Relaxed point defects in BP (P63mc)

Each is one defect in a periodic cell, named by the atoms that it adds and removes. Nearby atoms may have rearranged, and its site needn't be the most stable one. Unless it was free, the lattice is the bulk crystal's, which may come from another functional.

C in place of one B atom (B35CP36, charge -1), loosely relaxed in r2SCAN:
72
Lattice="9.5742 0 0 4.7871 8.2915 0 0 0 10.5903" pbc="T T T"
B 3.199 1.842 0.005
B 7.999 4.571 0.012
B 11.174 4.615 0.003
B 6.37 7.402 0.011
B 9.581 7.374 0.001
C 9.91 2.028 0.164
P 9.66 1.889 1.932
P 3.207 1.847 1.976
P 6.396 1.841 1.963
P 4.799 4.613 1.978
P 7.988 4.607 1.989
P 11.181 4.617 1.976
P 6.391 7.376 1.989
P 9.583 7.376 1.982
P 12.774 7.383 1.964
B 4.809 0.931 2.648
B 8.014 0.945 2.585
B 3.205 3.693 2.645
B 6.394 3.687 2.644
B 4.794 6.46 2.645
B 11.187 6.462 2.647
B 1.624 0.931 2.652
B 9.596 3.703 2.652
B 7.991 6.456 2.653
P 1.605 0.929 4.633
P 4.795 0.926 4.629
P 7.996 0.933 4.597
P 3.199 3.689 4.632
P 6.391 3.688 4.628
P 9.587 3.687 4.635
P 4.795 6.455 4.629
P 7.986 6.452 4.643
P 11.179 6.452 4.628
B 3.193 1.845 5.306
B 6.388 1.846 5.283
B 9.584 1.846 5.299
B 4.793 4.609 5.298
B 7.989 4.602 5.309
B 11.174 4.605 5.306
B 6.386 7.38 5.311
B 9.58 7.372 5.301
B 12.771 7.372 5.279
P 3.178 1.843 7.295
P 6.372 1.836 7.264
P 9.559 1.831 7.29
P 4.793 4.609 7.283
P 7.988 4.595 7.305
P 11.165 4.595 7.295
P 6.38 7.382 7.305
P 9.575 7.371 7.284
P 12.754 7.365 7.261
B 4.786 0.925 7.948
B 7.93 0.895 7.929
B 3.204 3.692 7.948
B 6.387 3.68 7.949
B 11.173 6.448 7.948
B 4.784 6.456 7.948
B 1.577 0.945 7.991
B 9.583 3.655 7.989
B 7.982 6.451 7.954
P 7.812 0.841 9.843
P 4.784 0.931 9.922
P 3.204 3.694 9.929
P 6.387 3.672 9.931
P 11.18 6.45 9.924
P 4.779 6.466 9.93
P 7.991 6.453 9.936
P 1.6 1 10
P 9.64 3.64 9.997
B 6.347 1.832 10.573
B 4.794 4.614 10.584
B 12.745 7.359 10.575

C in place of one B atom (B69CP70, charge +1), relaxed in r2SCAN:
140
Lattice="9.5742 5.5277 -5.2952 3.1914 11.0553 5.2952 11.1699 -2.7638 5.2952" pbc="T T T"
P 9.573 7.369 -3.351
P 7.98 4.598 -3.313
P 11.169 4.597 -3.313
B 7.975 6.447 -2.675
B 11.173 6.447 -2.676
B 6.38 3.683 -2.649
B 9.574 3.678 -2.646
P 1.566 0.936 -0.654
P 6.384 3.685 -0.671
P 9.577 3.68 -0.667
P 12.773 3.683 -0.668
P 15.973 3.681 -0.672
P 14.36 6.448 -0.67
P 7.984 6.451 -0.679
P 11.164 6.452 -0.68
P 9.575 9.204 -0.681
P 12.768 9.213 -0.669
P 11.17 11.974 -0.67
B 6.371 1.845 -0.001
B 9.571 1.838 0.001
B 12.763 1.841 0.001
B 3.17 1.856 0.006
B 4.792 4.61 0
B 7.981 4.607 -0.007
B 11.172 4.608 -0.008
B 14.372 4.609 0
B 17.573 4.619 0.007
B 6.384 7.373 -0.007
B 9.573 7.37 -0.008
B 12.762 7.37 -0.008
B 15.951 7.373 0.001
B 7.981 10.135 -0.009
B 11.168 10.131 -0.009
B 14.362 10.135 -0.001
B 12.764 12.892 0.001
P 4.79 -0.922 1.98
P 3.198 1.847 1.981
P 6.381 1.844 1.978
P 9.572 1.839 1.984
P 12.767 1.84 1.984
P 15.959 1.843 1.977
P 1.603 4.609 1.981
P 4.791 4.608 1.979
P 7.98 4.607 1.977
P 11.17 4.607 1.975
P 14.361 4.606 1.981
P 17.546 4.611 1.982
P 6.384 7.371 1.977
P 9.575 7.37 1.976
P 12.762 7.369 1.975
P 15.951 7.372 1.98
P 19.14 7.375 1.983
P 7.98 10.133 1.975
P 11.167 10.131 1.975
P 14.361 10.133 1.979
P 17.552 10.135 1.98
P 9.573 12.897 1.98
P 12.764 12.892 1.98
P 15.957 12.897 1.98
B 4.79 0.919 2.646
B 7.976 0.922 2.647
B 14.364 0.923 2.646
B 3.195 3.687 2.648
B 6.384 3.685 2.645
B 9.577 3.683 2.643
B 12.763 3.682 2.644
B 15.954 3.683 2.646
B 4.788 6.45 2.645
B 7.98 6.45 2.642
B 11.169 6.448 2.644
B 14.357 6.449 2.646
B 17.547 6.452 2.649
B 20.744 6.452 2.618
B 6.382 9.216 2.643
B 9.573 9.212 2.644
B 12.764 9.212 2.642
B 15.957 9.214 2.646
B 19.149 9.219 2.647
B 7.974 11.975 2.644
B 11.167 11.973 2.645
B 14.362 11.975 2.646
B 17.555 11.978 2.645
B 15.962 14.738 2.647
B 11.17 0.904 2.654
P 9.605 -1.826 4.642
P 7.97 0.925 4.625
P 11.169 0.887 4.641
P 14.369 0.925 4.624
P 6.382 3.684 4.626
P 9.585 3.676 4.623
P 12.755 3.673 4.623
P 15.958 3.685 4.624
P 4.787 6.447 4.626
P 7.98 6.448 4.622
P 11.169 6.446 4.626
P 14.355 6.444 4.627
P 17.551 6.452 4.628
P 3.191 9.202 4.625
P 6.382 9.224 4.623
P 9.573 9.212 4.626
P 12.764 9.211 4.624
P 15.957 9.21 4.625
P 19.151 9.218 4.627
P 7.963 11.972 4.623
P 11.163 11.972 4.627
P 14.36 11.976 4.625
P 17.552 11.975 4.626
P 20.749 11.99 4.623
C 11.169 -0.921 5.289
B 9.571 1.821 5.301
B 12.766 1.819 5.301
B 7.978 4.599 5.295
B 11.17 4.604 5.295
B 14.358 4.596 5.294
B 6.376 7.374 5.294
B 9.572 7.37 5.29
B 12.763 7.372 5.295
B 15.951 7.37 5.296
B 4.766 10.143 5.301
B 7.976 10.136 5.295
B 11.17 10.132 5.295
B 14.36 10.134 5.285
B 17.549 10.133 5.296
B 20.751 10.143 5.295
B 19.15 12.899 5.294
B 22.36 12.909 5.302
P 11.171 4.608 7.275
P 14.362 4.603 7.273
P 9.576 7.371 7.271
P 12.768 7.372 7.279
P 15.953 7.37 7.28
P 11.172 10.135 7.279
P 14.361 10.134 7.263
P 17.551 10.136 7.279
B 12.765 3.688 7.941
B 14.361 6.446 7.942
B 11.171 6.453 7.94
B 9.579 9.212 7.94
B 15.942 9.222 7.95
B 12.781 9.222 7.95

C in place of one B atom (B69CP70, atomic moments summing to 0.2 μB), loosely relaxed in r2SCAN:
140
Lattice="9.5742 5.5277 -5.2952 3.1914 11.0553 5.2952 11.1699 -2.7638 5.2952" pbc="T T T"
P 9.581 7.375 -3.354
P 7.982 4.599 -3.316
P 11.167 4.597 -3.315
B 7.978 6.449 -2.677
B 11.17 6.447 -2.674
B 6.382 3.684 -2.648
B 9.572 3.679 -2.645
P 1.563 0.937 -0.653
P 6.383 3.686 -0.672
P 9.574 3.68 -0.668
P 12.771 3.683 -0.668
P 15.971 3.681 -0.673
P 11.164 6.449 -0.681
P 14.362 6.448 -0.669
P 7.984 6.451 -0.683
P 9.572 9.206 -0.682
P 12.767 9.213 -0.669
P 11.168 11.976 -0.67
B 6.372 1.844 -0.002
B 9.573 1.837 0.003
B 12.761 1.839 0.002
B 3.166 1.853 0.007
B 4.787 4.607 0.001
B 7.981 4.607 -0.007
B 11.171 4.606 -0.006
B 14.365 4.606 0.002
B 17.57 4.617 0.004
B 6.384 7.372 -0.007
B 9.575 7.37 -0.008
B 12.762 7.369 -0.007
B 15.951 7.371 0.002
B 7.98 10.134 -0.007
B 11.168 10.132 -0.006
B 14.361 10.134 0.001
B 12.764 12.893 0.002
P 4.788 -0.923 1.976
P 3.195 1.846 1.979
P 6.381 1.843 1.977
P 9.575 1.837 1.984
P 12.762 1.837 1.983
P 15.958 1.842 1.977
P 1.6 4.607 1.979
P 4.788 4.607 1.979
P 7.98 4.606 1.976
P 11.169 4.604 1.973
P 14.359 4.604 1.978
P 17.55 4.611 1.979
P 6.384 7.37 1.976
P 9.574 7.368 1.972
P 12.761 7.367 1.974
P 15.953 7.37 1.98
P 19.143 7.373 1.981
P 7.979 10.133 1.973
P 11.168 10.131 1.974
P 14.359 10.132 1.978
P 17.551 10.132 1.978
P 9.574 12.897 1.977
P 12.763 12.892 1.978
P 15.954 12.895 1.977
B 4.79 0.918 2.648
B 7.976 0.921 2.647
B 14.364 0.922 2.647
B 6.384 3.685 2.648
B 9.575 3.682 2.645
B 12.762 3.681 2.647
B 15.957 3.683 2.647
B 4.788 6.45 2.647
B 7.979 6.45 2.644
B 11.167 6.447 2.644
B 14.358 6.447 2.647
B 20.742 6.452 2.624
B 6.383 9.216 2.645
B 9.573 9.211 2.644
B 12.762 9.211 2.644
B 15.956 9.212 2.649
B 19.147 9.217 2.647
B 7.976 11.975 2.645
B 11.165 11.974 2.647
B 14.358 11.974 2.648
B 17.552 11.976 2.648
B 15.96 14.737 2.647
B 11.167 0.901 2.659
B 3.193 3.686 2.651
B 17.549 6.451 2.65
P 9.591 -1.833 4.63
P 7.971 0.922 4.624
P 11.167 0.879 4.644
P 14.366 0.923 4.623
P 6.383 3.684 4.625
P 9.583 3.673 4.623
P 12.755 3.672 4.622
P 15.958 3.685 4.625
P 4.787 6.448 4.626
P 7.978 6.448 4.621
P 11.168 6.446 4.624
P 14.357 6.444 4.627
P 17.55 6.451 4.626
P 3.189 9.206 4.624
P 6.378 9.225 4.622
P 9.571 9.21 4.623
P 12.763 9.209 4.624
P 15.956 9.21 4.626
P 19.147 9.215 4.624
P 7.964 11.972 4.62
P 11.162 11.972 4.626
P 14.359 11.974 4.626
P 17.553 11.975 4.626
P 20.748 11.988 4.623
C 11.178 -0.917 5.3
B 9.574 1.819 5.303
B 12.761 1.817 5.304
B 7.978 4.599 5.295
B 11.17 4.603 5.295
B 14.358 4.597 5.295
B 6.375 7.374 5.295
B 9.572 7.369 5.293
B 12.764 7.37 5.297
B 15.951 7.371 5.298
B 4.766 10.145 5.303
B 7.975 10.134 5.293
B 11.169 10.132 5.296
B 14.361 10.132 5.289
B 17.548 10.132 5.297
B 20.748 10.139 5.296
B 19.149 12.898 5.295
B 22.357 12.906 5.301
P 11.171 4.606 7.272
P 14.36 4.603 7.272
P 9.574 7.368 7.272
P 12.766 7.37 7.276
P 15.953 7.371 7.278
P 11.172 10.133 7.277
P 14.357 10.131 7.263
P 17.546 10.135 7.277
B 12.764 3.687 7.943
B 14.359 6.447 7.942
B 11.17 6.452 7.943
B 9.578 9.211 7.942
B 12.769 9.217 7.953
B 15.94 9.22 7.953

C in place of one B atom (B35CP36, charge -1), relaxed in HSE06:
72
Lattice="9.5742 0 0 4.7871 8.2915 0 0 0 10.5903" pbc="T T T"
B 7.998 4.57 0.012
B 6.368 7.402 0.011
C 9.97 2.064 0.196
P 9.66 1.889 1.93
P 3.207 1.846 1.972
P 6.397 1.842 1.959
P 4.796 4.611 1.978
P 7.987 4.606 1.99
P 11.18 4.616 1.972
P 6.389 7.375 1.99
P 9.582 7.375 1.982
P 12.774 7.384 1.961
B 4.807 0.932 2.645
B 8.018 0.947 2.583
B 3.202 3.692 2.646
B 6.394 3.688 2.643
B 4.795 6.459 2.643
B 11.187 6.461 2.644
B 1.624 0.93 2.655
B 9.595 3.703 2.655
B 7.989 6.455 2.654
P 1.604 0.928 4.635
P 4.793 0.926 4.627
P 7.995 0.932 4.595
P 3.198 3.688 4.634
P 6.391 3.69 4.628
P 9.586 3.687 4.636
P 4.795 6.454 4.628
P 7.985 6.452 4.644
P 11.177 6.45 4.626
B 3.192 1.843 5.308
B 6.385 1.847 5.279
B 9.582 1.844 5.299
B 4.792 4.609 5.298
B 7.987 4.601 5.312
B 11.173 4.604 5.308
B 6.385 7.378 5.313
B 9.58 7.371 5.3
B 12.77 7.369 5.276
P 3.177 1.843 7.298
P 6.371 1.834 7.259
P 9.553 1.827 7.289
P 4.793 4.609 7.283
P 7.988 4.594 7.308
P 11.164 4.593 7.298
P 6.378 7.382 7.309
P 9.575 7.37 7.284
P 12.751 7.365 7.255
B 4.785 0.925 7.947
B 7.927 0.893 7.923
B 6.387 3.678 7.947
B 11.172 6.446 7.946
B 4.781 6.458 7.947
B 1.572 0.947 7.994
B 9.583 3.65 7.992
B 3.203 3.692 7.95
B 7.981 6.45 7.955
P 7.812 0.84 9.835
P 4.788 0.932 9.922
P 3.201 3.693 9.933
P 6.389 3.671 9.93
P 4.778 6.469 9.93
P 7.99 6.453 9.938
P 11.184 6.451 9.925
P 1.594 1.004 10.006
P 9.642 3.635 10.003
B 3.205 1.837 10.588
B 6.347 1.831 10.57
B 4.795 4.615 10.583
B 11.172 4.624 10.586
B 9.583 7.375 10.589
B 12.743 7.36 10.572

C in place of one B atom (B35CP36, atomic moments summing to 0.3 μB), loosely relaxed in HSE06:
72
Lattice="9.5742 0 0 4.7871 8.2915 0 0 0 10.5903" pbc="T T T"
B 3.186 1.849 0.001
B 6.383 1.844 0.001
C 9.609 1.849 0.005
B 7.986 4.582 0
B 11.172 4.585 0.001
B 12.775 7.376 0.001
P 9.594 1.854 1.936
P 3.201 1.841 1.974
P 6.385 1.84 1.976
P 4.792 4.604 1.98
P 7.983 4.607 1.978
P 11.176 4.607 1.976
P 6.39 7.367 1.977
P 9.579 7.371 1.976
P 12.77 7.369 1.978
B 1.607 0.926 2.618
B 4.797 0.924 2.645
B 7.994 0.93 2.609
B 3.198 3.686 2.644
B 6.393 3.686 2.644
B 9.585 3.691 2.626
B 4.796 6.452 2.641
B 7.99 6.452 2.645
B 11.177 6.453 2.644
P 1.599 0.927 4.616
P 4.796 0.925 4.629
P 7.994 0.927 4.615
P 3.2 3.686 4.629
P 6.39 3.686 4.629
P 9.584 3.682 4.621
P 4.794 6.45 4.627
P 7.985 6.449 4.63
P 11.181 6.45 4.628
B 3.192 1.84 5.294
B 6.392 1.841 5.294
B 9.582 1.842 5.289
B 4.792 4.606 5.296
B 7.987 4.601 5.295
B 11.173 4.603 5.295
B 6.386 7.374 5.292
B 9.579 7.369 5.288
B 12.773 7.372 5.291
P 3.191 1.841 7.286
P 6.393 1.839 7.285
P 9.577 1.837 7.277
P 4.794 4.607 7.28
P 7.989 4.6 7.287
P 11.172 4.601 7.285
P 6.387 7.377 7.284
P 9.581 7.372 7.27
P 12.77 7.379 7.282
B 4.795 0.923 7.941
B 3.202 3.689 7.939
B 6.391 3.686 7.942
B 4.793 6.454 7.94
B 7.989 6.453 7.939
B 11.178 6.454 7.939
B 1.596 0.936 7.962
B 7.985 0.927 7.967
B 9.587 3.668 7.962
P 4.795 0.925 9.917
P 7.959 0.928 9.942
P 1.601 0.961 9.949
P 3.203 3.689 9.921
P 6.382 3.683 9.924
P 4.788 6.449 9.922
P 7.989 6.453 9.92
P 11.179 6.456 9.918
P 9.598 3.644 9.952
B 4.789 4.605 10.588
B 6.373 7.383 10.589
B 9.58 7.372 10.584

F in place of one P atom (B36FP35), loosely relaxed in r2SCAN:
72
Lattice="9.5742 0 0 4.7871 8.2915 0 0 0 10.5903" pbc="T T T"
B 3.189 1.838 0.001
B 6.387 1.842 0.006
B 4.787 4.606 0.011
B 7.982 4.607 0.001
B 11.167 4.606 0
B 6.387 7.374 0
B 9.576 7.371 0.004
B 12.766 7.375 0.005
F 9.645 1.883 1.367
P 3.17 1.854 1.98
P 6.406 1.851 1.983
P 4.785 4.604 1.992
P 7.977 4.594 1.981
P 11.17 4.582 1.978
P 6.373 7.375 1.982
P 9.574 7.37 1.982
P 12.782 7.382 1.983
B 1.802 0.804 2.742
B 7.791 0.812 2.744
B 4.791 0.923 2.659
B 3.192 3.685 2.658
B 6.383 3.687 2.659
B 9.576 3.926 2.74
B 7.978 6.449 2.652
B 11.172 6.449 2.657
B 4.789 6.45 2.66
P 1.609 0.912 4.636
P 4.792 0.925 4.635
P 7.97 0.917 4.635
P 3.192 3.686 4.636
P 6.383 3.686 4.637
P 9.573 3.701 4.635
P 4.788 6.45 4.638
P 7.979 6.449 4.633
P 11.174 6.45 4.634
B 3.196 1.845 5.306
B 6.382 1.846 5.31
B 9.574 1.842 5.282
B 4.784 4.605 5.301
B 7.969 4.607 5.306
B 11.174 4.608 5.304
B 6.38 7.36 5.307
B 9.574 7.369 5.299
B 12.768 7.365 5.309
P 3.199 1.846 7.281
P 6.383 1.847 7.286
P 9.578 1.847 7.274
P 4.788 4.607 7.286
P 7.976 4.611 7.282
P 11.176 4.611 7.28
P 6.384 7.364 7.281
P 9.576 7.372 7.283
P 12.769 7.368 7.284
B 1.609 0.92 7.929
B 7.982 0.923 7.939
B 9.579 3.7 7.929
B 7.983 6.453 7.949
B 4.793 0.926 7.952
B 3.195 3.688 7.951
B 6.387 3.689 7.954
B 4.791 6.452 7.954
B 11.176 6.454 7.95
P 1.616 0.914 9.898
P 4.792 0.925 9.935
P 7.975 0.921 9.918
P 3.195 3.687 9.934
P 6.386 3.688 9.936
P 9.577 3.707 9.898
P 4.791 6.452 9.936
P 7.983 6.453 9.931
P 11.176 6.453 9.934
B 9.588 1.851 10.519

F in place of one P atom (B36FP35, charge -2, atomic moments summing to 1 μB), loosely relaxed in r2SCAN:
72
Lattice="9.5742 0 0 4.7871 8.2915 0 0 0 10.5903" pbc="T T T"
B 6.38 1.843 0.003
B 4.781 4.613 0.003
B 7.981 4.608 0.002
B 11.157 4.605 0.001
B 12.763 7.388 0.001
P 6.38 1.845 1.981
P 3.165 1.85 1.973
P 4.778 4.612 1.985
P 7.988 4.603 1.985
P 11.146 4.597 1.98
P 6.388 7.367 1.974
P 9.578 7.37 1.972
P 12.774 7.406 1.979
F 9.986 1.517 2.277
B 4.765 0.941 2.625
B 3.182 3.692 2.635
B 6.379 3.691 2.636
B 7.968 6.449 2.624
B 11.201 6.442 2.614
B 4.787 6.464 2.637
B 1.621 0.903 2.671
B 7.721 0.804 2.753
B 9.569 3.974 2.75
P 4.803 0.93 4.606
P 7.973 0.925 4.606
P 3.191 3.689 4.619
P 6.389 3.687 4.62
P 9.581 3.705 4.603
P 7.988 6.441 4.611
P 4.79 6.46 4.62
P 11.184 6.45 4.598
P 1.625 0.914 4.654
B 3.21 1.842 5.296
B 6.391 1.845 5.294
B 9.59 1.843 5.285
B 4.788 4.609 5.285
B 7.979 4.601 5.294
B 11.172 4.609 5.29
B 6.393 7.36 5.296
B 9.582 7.37 5.274
B 12.768 7.378 5.293
P 3.199 1.846 7.271
P 6.379 1.847 7.27
P 9.577 1.848 7.265
P 4.789 4.61 7.273
P 7.979 4.61 7.269
P 11.172 4.614 7.266
P 6.388 7.369 7.271
P 9.577 7.372 7.263
P 12.766 7.373 7.268
B 1.612 0.92 7.929
B 4.791 0.928 7.941
B 7.967 0.922 7.934
B 3.194 3.692 7.944
B 6.387 3.692 7.948
B 9.579 3.709 7.932
B 4.791 6.457 7.945
B 7.984 6.453 7.938
B 11.176 6.455 7.941
P 1.576 0.938 9.917
P 4.785 0.93 9.923
P 7.99 0.943 9.927
P 3.185 3.693 9.927
P 6.384 3.691 9.934
P 9.572 3.674 9.924
P 4.784 6.461 9.928
P 7.978 6.453 9.919
P 11.175 6.455 9.925
B 9.562 1.852 10.376
B 3.177 1.844 10.586
B 6.38 7.382 10.584
B 9.571 7.373 10.582

F in place of one P atom (B36FP35, charge -4), loosely relaxed in r2SCAN:
72
Lattice="9.5742 0 0 4.7871 8.2915 0 0 0 10.5903" pbc="T T T"
B 3.197 1.839 0.009
B 4.806 4.611 0.007
B 8.005 4.592 0.006
B 11.174 4.597 0.007
B 6.394 7.39 0.004
P 3.213 1.832 1.994
P 6.44 1.848 1.967
P 4.811 4.611 1.981
P 8.027 4.593 1.987
P 11.172 4.604 1.991
P 6.4 7.406 1.99
P 9.58 7.367 1.968
P 12.794 7.384 1.969
F 9.194 1.547 2.384
B 4.832 0.938 2.618
B 3.209 3.688 2.632
B 6.416 3.687 2.629
B 7.96 6.435 2.606
B 4.809 6.461 2.632
B 11.201 6.453 2.617
B 7.997 0.911 2.693
B 1.972 0.743 2.808
B 9.608 4.038 2.785
P 1.619 0.912 4.601
P 4.762 0.92 4.593
P 3.191 3.679 4.617
P 6.401 3.679 4.617
P 9.576 3.703 4.595
P 11.158 6.424 4.597
P 4.794 6.454 4.619
P 7.972 6.452 4.582
P 7.958 0.906 4.682
B 3.18 1.843 5.291
B 6.364 1.836 5.299
B 9.548 1.823 5.307
B 4.794 4.601 5.282
B 7.978 4.604 5.293
B 11.17 4.588 5.293
B 12.757 7.348 5.296
B 6.381 7.368 5.292
B 9.567 7.365 5.268
P 3.207 1.843 7.269
P 6.385 1.84 7.265
P 9.58 1.836 7.266
P 4.798 4.605 7.267
P 7.989 4.606 7.261
P 11.183 4.606 7.268
P 6.393 7.37 7.261
P 9.581 7.367 7.259
P 12.77 7.366 7.268
B 1.638 0.912 7.939
B 4.798 0.922 7.943
B 7.973 0.917 7.934
B 6.398 3.686 7.946
B 9.587 3.71 7.944
B 7.988 6.447 7.935
B 11.179 6.448 7.941
B 4.802 6.455 7.945
B 3.205 3.688 7.957
P 1.581 0.948 9.927
P 4.802 0.929 9.922
P 8.039 0.948 9.918
P 9.592 3.642 9.934
P 3.205 3.684 9.937
P 6.409 3.686 9.932
P 7.992 6.446 9.919
P 11.187 6.442 9.92
P 4.808 6.461 9.93
B 9.596 1.843 10.4
B 6.411 1.836 10.581
B 9.588 7.369 10.579
B 12.781 7.385 10.584

F in place of one P atom (B36FP35, charge -3, atomic moments summing to 0.5 μB), loosely relaxed in r2SCAN:
72
Lattice="9.5742 0 0 4.7871 8.2915 0 0 0 10.5903" pbc="T T T"
B 3.195 1.837 0.006
B 4.806 4.609 0.001
B 11.172 4.597 0
B 6.397 7.389 0.001
P 3.207 1.832 1.99
P 6.43 1.847 1.968
P 4.813 4.613 1.981
P 8.016 4.589 1.976
P 11.179 4.593 1.98
P 6.402 7.403 1.987
P 9.581 7.37 1.968
P 12.783 7.375 1.972
F 9.18 1.541 2.389
B 4.831 0.938 2.621
B 3.212 3.684 2.634
B 6.413 3.685 2.634
B 7.965 6.438 2.616
B 4.808 6.461 2.633
B 11.198 6.451 2.622
B 7.98 0.905 2.698
B 1.923 0.769 2.779
B 9.604 3.973 2.752
P 1.625 0.917 4.599
P 4.777 0.924 4.602
P 3.199 3.681 4.615
P 6.398 3.68 4.621
P 9.585 3.693 4.604
P 11.174 6.437 4.609
P 4.796 6.454 4.619
P 7.97 6.453 4.595
P 7.955 0.907 4.679
B 3.189 1.846 5.291
B 6.364 1.839 5.305
B 9.564 1.827 5.291
B 4.797 4.606 5.285
B 7.981 4.606 5.289
B 11.18 4.594 5.291
B 6.382 7.372 5.294
B 9.571 7.365 5.274
B 12.763 7.351 5.303
P 3.208 1.841 7.269
P 6.385 1.84 7.274
P 9.584 1.843 7.276
P 4.802 4.609 7.272
P 7.991 4.611 7.261
P 11.18 4.608 7.268
P 6.398 7.371 7.265
P 9.583 7.369 7.264
P 12.771 7.368 7.277
B 1.636 0.913 7.936
B 4.8 0.922 7.943
B 7.975 0.918 7.939
B 3.205 3.688 7.949
B 6.401 3.688 7.944
B 9.587 3.714 7.939
B 7.99 6.449 7.934
B 4.805 6.456 7.947
B 11.184 6.451 7.94
P 1.579 0.948 9.928
P 4.802 0.929 9.925
P 8.037 0.948 9.925
P 9.592 3.639 9.931
P 3.204 3.682 9.934
P 6.408 3.686 9.93
P 7.991 6.447 9.918
P 11.189 6.444 9.922
P 4.808 6.461 9.932
B 9.596 1.844 10.403
B 6.408 1.836 10.581
B 8.006 4.596 10.589
B 9.588 7.367 10.577
B 12.778 7.384 10.584

F in place of one P atom (B70FP69, charge -1, atomic moments summing to 0.5 μB), loosely relaxed in r2SCAN:
140
Lattice="9.5742 5.5277 -5.2952 3.1914 11.0553 5.2952 11.1699 -2.7638 5.2952" pbc="T T T"
P 7.981 4.609 -3.316
P 11.173 4.605 -3.312
B 6.387 3.668 -2.658
B 9.575 3.687 -2.649
B 7.772 6.331 -2.549
B 11.401 6.309 -2.537
P 1.615 0.91 -0.7
P 6.387 3.684 -0.675
P 9.573 3.688 -0.669
P 12.76 3.685 -0.678
P 15.955 3.685 -0.671
P 7.971 6.445 -0.672
P 11.18 6.437 -0.669
P 14.359 6.451 -0.675
P 9.569 9.225 -0.67
P 12.76 9.208 -0.667
P 11.171 11.97 -0.676
B 3.191 1.84 -0.002
B 6.385 1.843 -0.004
B 9.572 1.844 -0.008
B 12.769 1.846 -0.01
B 4.788 4.607 -0.007
B 7.979 4.608 0.005
B 11.166 4.602 0.009
B 14.355 4.607 -0.008
B 17.553 4.603 -0.005
B 6.383 7.371 0.005
B 9.575 7.371 -0.015
B 12.763 7.37 0.009
B 15.956 7.367 -0.004
B 7.972 10.131 0.008
B 11.168 10.132 0.009
B 14.358 10.132 -0.005
B 12.763 12.898 -0.004
F 20.732 4.611 1.324
P 4.781 -0.92 1.976
P 3.192 1.838 1.983
P 6.399 1.841 1.976
P 9.578 1.844 1.971
P 12.772 1.845 1.969
P 15.963 1.844 1.976
P 1.59 4.605 1.981
P 4.783 4.604 1.976
P 7.975 4.605 1.98
P 11.16 4.601 1.983
P 14.347 4.608 1.973
P 17.556 4.605 1.98
P 6.38 7.369 1.98
P 9.576 7.371 1.968
P 12.766 7.372 1.982
P 15.958 7.367 1.977
P 19.148 7.372 1.982
P 7.972 10.128 1.981
P 11.172 10.134 1.982
P 14.359 10.131 1.976
P 17.547 10.144 1.976
P 9.569 12.886 1.973
P 12.765 12.899 1.977
P 15.963 12.888 1.975
B 4.806 0.93 2.638
B 7.991 0.921 2.644
B 11.176 0.931 2.624
B 14.367 0.922 2.642
B 3.186 3.682 2.646
B 6.382 3.685 2.644
B 9.567 3.685 2.649
B 12.757 3.686 2.643
B 15.941 3.695 2.637
B 4.786 6.449 2.645
B 11.168 6.448 2.644
B 14.359 6.449 2.643
B 17.553 6.448 2.646
B 7.98 6.45 2.642
B 6.38 9.209 2.649
B 9.573 9.212 2.644
B 12.765 9.212 2.648
B 15.956 9.214 2.641
B 19.129 9.219 2.635
B 7.977 11.969 2.642
B 11.17 11.975 2.643
B 14.362 11.974 2.64
B 17.55 11.974 2.641
B 15.953 14.721 2.636
B 20.737 6.72 2.758
P 9.558 -1.855 4.591
P 7.983 0.919 4.628
P 11.172 0.94 4.592
P 14.362 0.919 4.628
P 6.383 3.683 4.624
P 9.571 3.681 4.626
P 12.767 3.683 4.624
P 15.959 3.687 4.62
P 4.786 6.447 4.625
P 7.978 6.448 4.623
P 11.168 6.445 4.623
P 14.362 6.446 4.621
P 17.554 6.445 4.625
P 3.194 9.215 4.629
P 6.379 9.211 4.627
P 9.572 9.211 4.623
P 12.764 9.21 4.624
P 15.959 9.211 4.622
P 19.147 9.204 4.616
P 7.98 11.975 4.624
P 11.17 11.976 4.621
P 14.362 11.977 4.621
P 17.554 11.976 4.62
P 20.745 11.972 4.623
B 11.17 -0.922 5.205
B 9.578 1.841 5.294
B 12.763 1.842 5.293
B 7.976 4.608 5.292
B 11.169 4.605 5.291
B 14.363 4.607 5.291
B 6.383 7.368 5.292
B 9.573 7.37 5.292
B 12.764 7.366 5.288
B 15.957 7.367 5.287
B 4.789 10.137 5.295
B 7.976 10.133 5.292
B 11.166 10.134 5.288
B 14.361 10.134 5.287
B 17.557 10.134 5.285
B 20.741 10.128 5.286
B 19.148 12.897 5.289
B 22.337 12.899 5.291
P 11.168 4.6 7.27
P 14.369 4.618 7.271
P 9.572 7.368 7.272
P 12.765 7.365 7.265
P 15.96 7.371 7.266
P 11.165 10.135 7.265
P 14.362 10.134 7.266
P 17.558 10.135 7.264
B 12.781 3.694 7.932
B 11.169 6.444 7.936
B 14.367 6.457 7.939
B 9.57 9.214 7.937
B 12.757 9.207 7.919
B 15.967 9.211 7.921
